Relaxed structures from a DFT study of H2O adsorbed on bare α-MoO3(010)

They can include metastable forms and reference structures, such as a clean host or a free molecule. Learned potentials proposed many of the starting structures, and made any amorphous part.

A slab (H2Mo18O55), relaxed in r2SCAN+rVV10 with the first 27 atoms held:
75
Lattice="11.0355 0 0 0 11.7096 0 0 0 23" pbc="T T F"
O 2.753 3.767 5
O 6.432 3.767 5
O 10.111 3.767 5
O 2.753 7.671 5
O 6.432 7.671 5
O 10.111 7.671 5
O 2.753 11.574 5
O 6.432 11.574 5
O 10.111 11.574 5
Mo 2.754 3.602 6.657
Mo 6.432 3.602 6.657
Mo 10.111 3.602 6.657
Mo 2.754 7.505 6.657
Mo 6.432 7.505 6.657
Mo 10.111 7.505 6.657
Mo 2.754 11.409 6.657
Mo 6.432 11.409 6.657
Mo 10.111 11.409 6.657
O 2.754 1.868 6.876
O 6.432 1.868 6.876
O 10.111 1.868 6.876
O 2.754 5.771 6.876
O 6.432 5.771 6.876
O 10.111 5.771 6.876
O 2.754 9.674 6.876
O 6.432 9.674 6.876
O 10.111 9.674 6.876
O 8.276 -0.001 7.2
O 0.912 3.896 7.194
O 4.595 3.901 7.189
O 8.274 3.896 7.204
O 0.915 7.805 7.192
O 4.593 7.803 7.193
O 8.271 7.802 7.192
O 0.91 11.708 7.203
O 4.592 11.707 7.183
O 2.76 3.904 9.012
O 6.431 3.902 9.019
O 2.754 7.797 9.028
O 6.432 7.798 9.027
O 10.11 7.798 9.022
O 2.757 11.7 9.007
O 6.424 11.701 8.996
O 10.111 0 9.073
O 10.111 3.89 9.073
O 4.593 2.029 9.332
O 0.907 5.927 9.31
O 4.595 5.932 9.344
O 8.275 5.924 9.327
O 0.914 9.828 9.343
O 4.593 9.83 9.333
O 8.272 9.828 9.326
O 0.941 2.031 9.363
O 8.244 2.026 9.383
Mo 4.592 0.293 9.548
Mo 0.921 0.297 9.571
Mo 8.257 0.288 9.578
Mo 0.927 4.198 9.579
Mo 4.595 4.196 9.559
Mo 8.27 4.194 9.573
Mo 0.914 8.094 9.559
Mo 4.593 8.098 9.563
Mo 8.272 8.097 9.556
O 1.014 0.1 11.226
O 4.596 0.125 11.207
O 8.126 0.06 11.221
O 4.593 4.025 11.217
O 1.025 4.099 11.237
O 8.206 4.07 11.239
O 0.91 7.918 11.216
O 4.594 7.941 11.223
O 8.275 7.932 11.215
O 10.11 2.034 11.752
H 9.428 2.499 12.247
H 10.726 1.703 12.412

A slab (H2Mo18O55), relaxed in r2SCAN+rVV10 with the first 27 atoms held:
75
Lattice="11.0355 0 0 0 11.7096 0 0 0 23" pbc="T T F"
O 2.753 3.767 5
O 6.432 3.767 5
O 10.111 3.767 5
O 2.753 7.671 5
O 6.432 7.671 5
O 10.111 7.671 5
O 2.753 11.574 5
O 6.432 11.574 5
O 10.111 11.574 5
Mo 2.754 3.602 6.657
Mo 6.432 3.602 6.657
Mo 10.111 3.602 6.657
Mo 2.754 7.505 6.657
Mo 6.432 7.505 6.657
Mo 10.111 7.505 6.657
Mo 2.754 11.409 6.657
Mo 6.432 11.409 6.657
Mo 10.111 11.409 6.657
O 2.754 1.868 6.876
O 6.432 1.868 6.876
O 10.111 1.868 6.876
O 2.754 5.771 6.876
O 6.432 5.771 6.876
O 10.111 5.771 6.876
O 2.754 9.674 6.876
O 6.432 9.674 6.876
O 10.111 9.674 6.876
O 4.588 -0.001 7.2
O 0.918 3.896 7.194
O 4.59 3.897 7.204
O 8.27 3.901 7.189
O 0.914 7.805 7.192
O 4.593 7.802 7.192
O 8.271 7.802 7.193
O 0.919 11.708 7.203
O 8.273 11.707 7.182
O 6.432 3.903 9.02
O 10.104 3.904 9.013
O 2.755 7.799 9.022
O 6.432 7.798 9.028
O 10.111 7.797 9.028
O 6.441 11.701 8.995
O 10.107 11.7 9.006
O 2.753 0.002 9.074
O 2.754 3.889 9.07
O 8.272 2.029 9.331
O 0.922 5.928 9.309
O 4.59 5.925 9.33
O 8.27 5.932 9.344
O 0.915 9.829 9.342
O 4.591 9.829 9.325
O 8.272 9.83 9.332
O 0.886 2.031 9.361
O 4.622 2.026 9.38
Mo 8.273 0.293 9.548
Mo 0.908 0.297 9.571
Mo 4.608 0.289 9.578
Mo 0.903 4.199 9.577
Mo 4.594 4.194 9.573
Mo 8.269 4.196 9.559
Mo 0.915 8.095 9.558
Mo 4.593 8.098 9.556
Mo 8.272 8.098 9.563
O 0.811 0.101 11.226
O 4.742 0.062 11.221
O 8.269 0.125 11.207
O 8.272 4.024 11.217
O 0.808 4.099 11.235
O 4.652 4.066 11.239
O 0.919 7.919 11.216
O 4.589 7.936 11.216
O 8.272 7.941 11.222
O 2.75 2.029 11.747
H 3.415 2.516 12.243
H 2.127 1.699 12.4

A slab (H2Mo18O55), relaxed in r2SCAN+rVV10 with the first 27 atoms held:
75
Lattice="11.0355 0 0 0 11.7096 0 0 0 23" pbc="T T F"
O 2.753 3.767 5
O 6.432 3.767 5
O 10.111 3.767 5
O 2.753 7.671 5
O 6.432 7.671 5
O 10.111 7.671 5
O 2.753 11.574 5
O 6.432 11.574 5
O 10.111 11.574 5
Mo 2.754 3.602 6.657
Mo 6.432 3.602 6.657
Mo 10.111 3.602 6.657
Mo 2.754 7.505 6.657
Mo 6.432 7.505 6.657
Mo 10.111 7.505 6.657
Mo 2.754 11.409 6.657
Mo 6.432 11.409 6.657
Mo 10.111 11.409 6.657
O 2.754 1.868 6.876
O 6.432 1.868 6.876
O 10.111 1.868 6.876
O 2.754 5.771 6.876
O 6.432 5.771 6.876
O 10.111 5.771 6.876
O 2.754 9.674 6.876
O 6.432 9.674 6.876
O 10.111 9.674 6.876
O 4.597 -0.001 7.2
O 0.916 3.901 7.189
O 4.596 3.897 7.204
O 8.269 3.896 7.193
O 0.915 7.802 7.193
O 4.593 7.802 7.193
O 8.272 7.805 7.191
O 0.913 11.707 7.183
O 8.267 11.708 7.203
O 2.754 3.902 9.021
O 10.117 3.904 9.014
O 2.754 7.798 9.028
O 6.431 7.798 9.022
O 10.111 7.797 9.028
O 2.745 11.701 8.997
O 10.114 11.7 9.007
O 6.432 0.002 9.074
O 6.432 3.89 9.071
O 0.914 2.029 9.332
O 0.916 5.932 9.344
O 4.596 5.924 9.329
O 8.264 5.928 9.309
O 0.914 9.83 9.334
O 4.595 9.829 9.325
O 8.271 9.829 9.342
O 4.564 2.026 9.383
O 8.3 2.031 9.362
Mo 0.913 0.293 9.549
Mo 4.578 0.288 9.579
Mo 8.278 0.297 9.572
Mo 0.917 4.196 9.559
Mo 4.592 4.194 9.574
Mo 8.283 4.199 9.577
Mo 0.914 8.097 9.564
Mo 4.593 8.098 9.556
Mo 8.271 8.095 9.558
O 0.917 0.126 11.208
O 4.446 0.062 11.222
O 8.374 0.1 11.227
O 0.914 4.025 11.218
O 4.534 4.069 11.24
O 8.377 4.101 11.236
O 0.914 7.939 11.223
O 4.598 7.935 11.216
O 8.267 7.919 11.216
O 6.434 2.029 11.75
H 5.771 2.524 12.241
H 7.061 1.712 12.407

A slab (H2Mo18O55), relaxed in r2SCAN+rVV10 with the first 27 atoms held:
75
Lattice="11.0355 0 0 0 11.7096 0 0 0 23" pbc="T T F"
O 2.753 3.767 5
O 6.432 3.767 5
O 10.111 3.767 5
O 2.753 7.671 5
O 6.432 7.671 5
O 10.111 7.671 5
O 2.753 11.574 5
O 6.432 11.574 5
O 10.111 11.574 5
Mo 2.754 3.602 6.657
Mo 6.432 3.602 6.657
Mo 10.111 3.602 6.657
Mo 2.754 7.505 6.657
Mo 6.432 7.505 6.657
Mo 10.111 7.505 6.657
Mo 2.754 11.409 6.657
Mo 6.432 11.409 6.657
Mo 10.111 11.409 6.657
O 2.754 1.868 6.876
O 6.432 1.868 6.876
O 10.111 1.868 6.876
O 2.754 5.771 6.876
O 6.432 5.771 6.876
O 10.111 5.771 6.876
O 2.754 9.674 6.876
O 6.432 9.674 6.876
O 10.111 9.674 6.876
O 0.91 -0.001 7.2
O 0.912 3.896 7.204
O 4.591 3.901 7.189
O 8.274 3.896 7.193
O 0.915 7.802 7.193
O 4.593 7.803 7.193
O 8.271 7.805 7.191
O 4.594 11.707 7.182
O 8.276 11.708 7.203
O 2.754 3.902 9.02
O 6.426 3.904 9.013
O 2.754 7.798 9.028
O 6.432 7.797 9.028
O 10.111 7.799 9.022
O 2.763 11.701 8.996
O 6.429 11.7 9.006
O 10.11 0.002 9.074
O 10.111 3.89 9.07
O 4.594 2.029 9.331
O 0.911 5.924 9.328
O 4.591 5.932 9.344
O 8.279 5.927 9.309
O 0.913 9.829 9.326
O 4.594 9.83 9.334
O 8.272 9.829 9.342
O 0.943 2.026 9.381
O 8.244 2.03 9.362
Mo 4.594 0.293 9.549
Mo 0.93 0.289 9.578
Mo 8.265 0.297 9.572
Mo 0.916 4.194 9.573
Mo 4.591 4.196 9.559
Mo 8.26 4.199 9.577
Mo 0.914 8.098 9.556
Mo 4.593 8.098 9.564
Mo 8.272 8.095 9.558
O 1.063 0.063 11.221
O 4.591 0.126 11.207
O 8.167 0.101 11.226
O 4.593 4.024 11.217
O 0.973 4.068 11.239
O 8.166 4.1 11.236
O 0.91 7.934 11.215
O 4.593 7.94 11.223
O 8.276 7.919 11.216
O 10.104 2.028 11.75
H 10.764 2.526 12.242
H 9.472 1.718 12.404
